Relaxed structures: F-43m ZnS(110) on I4/m Ga2Te5(121)

7 cells of ZnS(110) on 2 of Ga2Te5(121), with [1-1-2] along [1-11]; the film is strained by +0.9% and −3.7% in the plane and +1.2% along its normal. The learned potential PET-MAD placed the film on the substrate, for up to three pairs of terminations. DFT then relaxed up to 6 Å on each side of the interface, with the rest of the substrate held and the rest of the film rigid, and the same atoms of each slab alone.

The interface (28 Ga, 70 S, 70 Te and 70 Zn atoms), relaxed in r2SCAN+rVV10:
238
Lattice="6.6256 0 0 2.5931 20.9431 0 0 0 53.76" pbc="T T F"
Te 4.111 6.015 6.831
Te 5.408 16.486 6.831
Te 2.813 0.033 7.259
Te 4.109 10.504 7.259
Te 1.374 3.421 7.395
Te 2.671 13.892 7.395
Ga 6.493 5.465 7.54
Ga 7.79 15.937 7.54
Te 5.681 1.814 7.583
Te 6.978 12.285 7.583
Te 7.562 7.822 7.92
Te 8.859 18.293 7.92
Ga 4.904 8.168 8.075
Ga 6.2 18.639 8.075
Ga 2.094 0.232 9.73
Ga 3.391 10.703 9.73
Te 6.043 0.561 10.05
Te 7.34 11.033 10.05
Te 5.899 4.985 10.488
Te 7.195 15.457 10.488
Te 1.78 6.803 10.648
Te 3.076 17.275 10.648
Te 4.268 8.408 10.69
Te 5.564 18.879 10.69
Te 2.836 2.398 11.076
Te 4.133 12.87 11.076
Ga 6.865 2.735 11.396
Ga 8.162 13.207 11.396
Ga 5.089 5.203 12.985
Ga 6.386 15.674 12.985
Te 2.478 5.513 13.287
Te 3.774 15.985 13.287
Te 2.351 9.957 13.65
Te 3.648 20.429 13.65
Te 3.553 1.201 13.779
Te 4.849 11.672 13.779
Te 6.051 2.916 13.908
Te 7.347 13.387 13.908
Te 5.924 7.36 14.272
Te 7.221 17.831 14.272
Ga 3.313 7.671 14.573
Ga 4.609 18.142 14.573
Ga 1.536 10.138 16.162
Ga 2.833 20.61 16.162
Te 5.551 10.449 16.464
Te 6.847 20.92 16.464
Te 4.128 4.421 16.828
Te 5.424 14.893 16.828
Te 6.626 6.136 16.956
Te 7.922 16.608 16.956
Te 2.498 7.851 17.085
Te 3.795 18.323 17.085
Te 1.075 1.824 17.449
Te 2.371 12.296 17.449
Ga 5.089 2.135 17.751
Ga 6.386 12.606 17.751
Ga 3.313 4.602 19.339
Ga 4.609 15.074 19.339
Te 0.701 4.913 19.642
Te 1.998 15.384 19.642
Te 7.2 9.357 20.005
Te 8.497 19.828 20.005
Te 1.776 0.6 20.134
Te 3.073 11.072 20.134
Te 4.274 2.316 20.263
Te 5.571 12.787 20.263
Te 4.148 6.76 20.626
Te 5.444 17.231 20.626
Ga 1.536 7.07 20.928
Ga 2.833 17.542 20.928
Ga 6.32 9.474 22.517
Ga 7.642 19.941 22.48
Te 3.724 9.847 22.797
Te 5.053 20.263 22.773
Te 2.298 3.87 23.096
Te 4.829 5.505 23.268
Te 3.689 14.404 23.258
Te 7.323 7.222 23.442
Te 6.228 16.059 23.371
Te 8.694 17.758 23.459
Te 5.893 1.202 23.692
Ga 3.228 1.548 23.937
Te 7.093 11.509 24.102
Ga 4.438 12.032 24.116
Ga 1.523 3.98 25.645
Te 5.494 4.102 25.837
Ga 2.998 14.597 25.845
Te 7.004 15.023 26.09
Te 6.513 0.132 26.226
Te 2.521 1.679 26.402
Te 3.628 12.142 26.536
Te 7.399 10.168 26.558
Te 4.984 8.521 26.809
Te 6.695 19.502 26.775
Te 3.841 16.892 27.006
Te 2.085 6.052 27.183
Ga 6.083 6.152 27.332
Ga 7.888 17.224 27.309
S 3.082 20.414 29.318
Zn 2.879 4.831 29.426
S 5.138 5.645 29.445
S 5.341 14.282 29.41
Zn 5.036 16.527 29.44
Zn 7.478 19.743 29.412
S 2.851 2.555 29.491
S 7.464 8.513 29.472
Zn 5.238 8.017 29.572
S 3.01 11.387 29.571
S 7.267 17.377 29.556
Zn 0.853 1.615 29.891
Zn 7.589 10.672 30.01
Zn 3.336 13.543 30.003
Zn 4.138 19.756 31.292
S 6.374 20.468 31.337
Zn 3.859 1.843 31.408
S 6.084 2.547 31.428
Zn 6.236 4.852 31.37
S 1.813 5.522 31.391
Zn 1.812 7.809 31.42
Zn 6.297 13.818 31.414
Zn 8.52 16.766 31.424
S 4.092 17.449 31.355
S 4.032 8.492 31.457
Zn 4.023 10.769 31.515
S 1.896 14.475 31.471
S 6.214 11.514 31.553
Zn 2.848 4.806 33.345
S 5.078 5.485 33.309
S 7.33 8.485 33.348
Zn 5.214 16.804 33.306
S 7.437 17.486 33.34
Zn 7.486 19.795 33.291
S 3.103 20.446 33.297
Zn 0.56 1.809 33.356
S 2.777 2.507 33.358
Zn 5.122 7.78 33.372
Zn 7.369 10.775 33.406
S 2.93 11.505 33.4
Zn 3.011 13.8 33.387
S 5.213 14.503 33.354
Zn 3.874 1.821 35.269
S 6.09 2.515 35.268
Zn 6.137 4.812 35.269
S 1.728 5.507 35.268
Zn 1.775 7.804 35.269
S 3.991 8.498 35.268
Zn 4.038 10.796 35.269
S 6.255 11.49 35.268
Zn 6.302 13.788 35.269
S 1.892 14.482 35.268
Zn 8.566 16.78 35.269
S 4.156 17.474 35.268
Zn 4.203 19.772 35.269
S 6.419 20.466 35.268
Zn 0.561 1.821 37.191
S 2.777 2.515 37.19
Zn 2.824 4.812 37.191
S 5.04 5.507 37.19
Zn 5.088 7.804 37.191
S 7.304 8.498 37.19
Zn 7.351 10.796 37.191
S 2.942 11.49 37.19
Zn 2.989 13.788 37.191
S 5.205 14.482 37.19
Zn 5.253 16.78 37.191
S 7.469 17.474 37.19
Zn 7.516 19.772 37.191
S 3.107 20.466 37.19
Zn 3.874 1.821 39.114
S 6.09 2.515 39.113
Zn 6.137 4.812 39.114
S 1.728 5.507 39.113
Zn 1.775 7.804 39.114
S 3.991 8.498 39.113
Zn 4.038 10.796 39.114
S 6.255 11.49 39.113
Zn 6.302 13.788 39.114
S 1.892 14.482 39.113
Zn 8.566 16.78 39.114
S 4.156 17.474 39.113
Zn 4.203 19.772 39.114
S 6.419 20.466 39.113
Zn 0.561 1.821 41.036
S 2.777 2.515 41.035
Zn 2.824 4.812 41.036
S 5.04 5.507 41.035
Zn 5.088 7.804 41.036
S 7.304 8.498 41.035
Zn 7.351 10.796 41.036
S 2.942 11.49 41.035
Zn 2.989 13.788 41.036
S 5.205 14.482 41.035
Zn 5.253 16.78 41.036
S 7.469 17.474 41.035
Zn 7.516 19.772 41.036
S 3.107 20.466 41.035
Zn 3.888 1.82 42.927
Zn 6.151 4.811 42.927
Zn 1.789 7.803 42.927
Zn 4.053 10.795 42.927
Zn 6.316 13.787 42.927
Zn 8.579 16.779 42.927
Zn 4.217 19.771 42.927
S 6.107 2.51 42.978
S 1.745 5.501 42.978
S 4.009 8.493 42.978
S 6.272 11.485 42.978
S 1.91 14.477 42.978
S 4.173 17.469 42.978
S 6.437 20.461 42.978
S 2.776 2.519 44.848
S 5.039 5.51 44.848
S 7.303 8.502 44.848
S 2.94 11.494 44.848
S 5.204 14.486 44.848
S 7.467 17.478 44.848
S 3.105 20.47 44.848
Zn 0.551 1.825 44.962
Zn 2.814 4.817 44.962
Zn 5.078 7.809 44.962
Zn 7.341 10.801 44.962
Zn 2.979 13.793 44.962
Zn 5.243 16.784 44.962
Zn 7.506 19.776 44.962
Zn 4.198 1.619 46.36
Zn 6.462 4.611 46.36
Zn 2.1 7.603 46.36
Zn 4.363 10.595 46.36
Zn 6.627 13.587 46.36
Zn 2.264 16.579 46.36
Zn 4.528 19.571 46.36
S 6.183 2.471 46.937
S 1.82 5.463 46.937
S 4.084 8.455 46.937
S 6.347 11.447 46.937
S 1.985 14.439 46.937
S 4.249 17.431 46.937
S 6.512 20.423 46.937

The strained slab of F-43m ZnS(110) alone (70 S and 70 Zn atoms), relaxed in r2SCAN+rVV10:
140
Lattice="6.6256 0 0 2.5931 20.9431 0 0 0 30.72" pbc="T T F"
S 2.875 2.457 6.562
S 5.138 5.449 6.563
S 7.402 8.441 6.563
S 3.039 11.433 6.563
S 5.303 14.425 6.562
S 7.566 17.417 6.563
S 3.204 20.409 6.563
Zn 0.885 1.611 7.14
Zn 3.149 4.602 7.14
Zn 5.412 7.595 7.14
Zn 7.675 10.586 7.14
Zn 3.313 13.578 7.14
Zn 5.577 16.57 7.14
Zn 7.84 19.562 7.14
Zn 3.868 1.814 8.543
Zn 6.132 4.806 8.544
Zn 1.77 7.798 8.544
Zn 4.033 10.79 8.544
Zn 6.297 13.782 8.543
Zn 8.56 16.773 8.544
Zn 4.198 19.765 8.544
S 6.093 2.507 8.663
S 1.731 5.498 8.663
S 3.994 8.49 8.663
S 6.258 11.482 8.663
S 1.896 14.474 8.663
S 4.159 17.466 8.663
S 6.423 20.458 8.663
S 2.801 2.496 10.534
S 5.064 5.488 10.534
S 7.327 8.48 10.534
S 2.965 11.472 10.534
S 5.229 14.464 10.534
S 7.492 17.456 10.534
S 3.13 20.448 10.534
Zn 0.581 1.808 10.584
Zn 2.844 4.8 10.584
Zn 5.108 7.792 10.584
Zn 7.371 10.783 10.584
Zn 3.009 13.775 10.584
Zn 5.273 16.767 10.584
Zn 7.536 19.759 10.584
Zn 3.874 1.812 12.479
S 6.09 2.506 12.478
Zn 6.137 4.804 12.479
S 1.728 5.498 12.478
Zn 1.775 7.796 12.479
S 3.991 8.49 12.478
Zn 4.039 10.788 12.479
S 6.255 11.482 12.478
Zn 6.302 13.78 12.479
S 1.893 14.474 12.478
Zn 8.566 16.771 12.479
S 4.156 17.466 12.478
Zn 4.204 19.763 12.479
S 6.42 20.457 12.478
Zn 0.561 1.812 14.401
S 2.777 2.506 14.4
Zn 2.825 4.804 14.401
S 5.04 5.498 14.4
Zn 5.088 7.796 14.401
S 7.304 8.49 14.4
Zn 7.351 10.788 14.401
S 2.942 11.482 14.4
Zn 2.989 13.78 14.401
S 5.205 14.474 14.4
Zn 5.253 16.771 14.401
S 7.469 17.466 14.4
Zn 7.516 19.763 14.401
S 3.107 20.457 14.4
Zn 3.874 1.812 16.324
S 6.09 2.506 16.323
Zn 6.137 4.804 16.324
S 1.728 5.498 16.323
Zn 1.775 7.796 16.324
S 3.991 8.49 16.323
Zn 4.039 10.788 16.324
S 6.255 11.482 16.323
Zn 6.302 13.78 16.324
S 1.893 14.474 16.323
Zn 8.566 16.771 16.324
S 4.156 17.466 16.323
Zn 4.204 19.763 16.324
S 6.42 20.457 16.323
Zn 0.561 1.812 18.246
S 2.777 2.506 18.245
Zn 2.825 4.804 18.246
S 5.04 5.498 18.245
Zn 5.088 7.796 18.246
S 7.304 8.49 18.245
Zn 7.351 10.788 18.246
S 2.942 11.482 18.245
Zn 2.989 13.78 18.246
S 5.205 14.474 18.245
Zn 5.253 16.771 18.246
S 7.469 17.466 18.245
Zn 7.516 19.763 18.246
S 3.107 20.457 18.245
Zn 3.888 1.811 20.137
Zn 6.151 4.803 20.137
Zn 1.789 7.795 20.137
Zn 4.053 10.787 20.137
Zn 6.316 13.779 20.137
Zn 8.579 16.77 20.137
Zn 4.217 19.762 20.137
S 6.107 2.501 20.188
S 1.745 5.493 20.188
S 4.009 8.485 20.188
S 6.272 11.477 20.188
S 1.91 14.469 20.188
S 4.173 17.46 20.188
S 6.437 20.452 20.188
S 2.776 2.51 22.058
S 5.039 5.502 22.058
S 7.303 8.494 22.058
S 2.941 11.486 22.058
S 5.204 14.478 22.058
S 7.467 17.47 22.058
S 3.105 20.461 22.058
Zn 0.551 1.817 22.172
Zn 2.815 4.809 22.172
Zn 5.078 7.8 22.172
Zn 7.341 10.792 22.172
Zn 2.979 13.784 22.172
Zn 5.243 16.776 22.172
Zn 7.506 19.768 22.172
Zn 4.198 1.611 23.57
Zn 6.462 4.603 23.57
Zn 2.1 7.595 23.57
Zn 4.363 10.587 23.57
Zn 6.627 13.579 23.57
Zn 2.265 16.57 23.57
Zn 4.528 19.562 23.57
S 6.183 2.463 24.147
S 1.821 5.455 24.147
S 4.084 8.447 24.147
S 6.347 11.439 24.147
S 1.985 14.431 24.147
S 4.249 17.422 24.147
S 6.512 20.414 24.147
